Relaxed structures: V6MnIn

One point defect at a time was put into V6MnIn: Mn vacancy; V-on-Mn antisite; In vacancy. The perfect cell has 32 atoms. Its lattice was held, and the atoms relaxed.

V6MnIn (Pm-3), relaxed in r2SCAN:
{"group": "Pm-3", "cell": {"a": 4.783}, "sites": [["In", "1b", 0.5, 0.5, 0.5], ["Mn", "1a", 0, 0, 0], ["V", "6g", 0, 0.2334, 0.5]]}

V6MnIn (Pm-3), relaxed in PBEsol:
{"group": "Pm-3", "cell": {"a": 4.752}, "sites": [["In", "1b", 0.5, 0.5, 0.5], ["Mn", "1a", 0, 0, 0], ["V", "6g", 0, 0.2326, 0.5]]}

A neutral Mn vacancy in V6MnIn (Pm-3), 32-atom cell, relaxed in r2SCAN:
{"group": "Im-3", "cell": {"a": 9.565}, "sites": [["In", "8c", 0.25, 0.25, 0.25], ["Mn", "6b", 0, 0, 0.5], ["V", "24g", 0, 0.1143, 0.2633], ["V", "24g", 0, 0.3798, 0.2527]]}

A neutral Mn vacancy in V6MnIn (Pm-3), 32-atom cell, relaxed in PBEsol:
{"group": "Im-3", "cell": {"a": 9.503}, "sites": [["In", "8c", 0.25, 0.25, 0.25], ["Mn", "6b", 0, 0, 0.5], ["V", "24g", 0, 0.1141, 0.2613], ["V", "24g", 0, 0.3806, 0.2528]]}

A neutral V-on-Mn antisite in V6MnIn (Pm-3), 32-atom cell, relaxed in r2SCAN:
{"group": "Im-3", "cell": {"a": 9.565}, "sites": [["In", "8c", 0.25, 0.25, 0.25], ["Mn", "6b", 0, 0, 0.5], ["V", "2a", 0, 0, 0], ["V", "24g", 0, 0.1173, 0.2542], ["V", "24g", 0, 0.3836, 0.2517]]}

A neutral V-on-Mn antisite in V6MnIn (Pm-3), 32-atom cell, relaxed in PBEsol:
{"group": "Im-3", "cell": {"a": 9.503}, "sites": [["In", "8c", 0.25, 0.25, 0.25], ["Mn", "6b", 0, 0, 0.5], ["V", "2a", 0, 0, 0], ["V", "24g", 0, 0.1168, 0.2541], ["V", "24g", 0, 0.3839, 0.2515]]}

A neutral In vacancy in V6MnIn (Pm-3), 32-atom cell, relaxed in r2SCAN:
{"group": "Im-3", "cell": {"a": 9.565}, "sites": [["In", "6b", 0, 0, 0.5], ["Mn", "8c", 0.25, 0.25, 0.25], ["V", "24g", 0, 0.2427, 0.1281], ["V", "24g", 0, 0.2508, 0.3645]]}

A neutral In vacancy in V6MnIn (Pm-3), 32-atom cell, relaxed in PBEsol:
{"group": "Im-3", "cell": {"a": 9.503}, "sites": [["In", "6b", 0, 0, 0.5], ["Mn", "8c", 0.25, 0.25, 0.25], ["V", "24g", 0, 0.2424, 0.1285], ["V", "24g", 0, 0.2507, 0.3642]]}
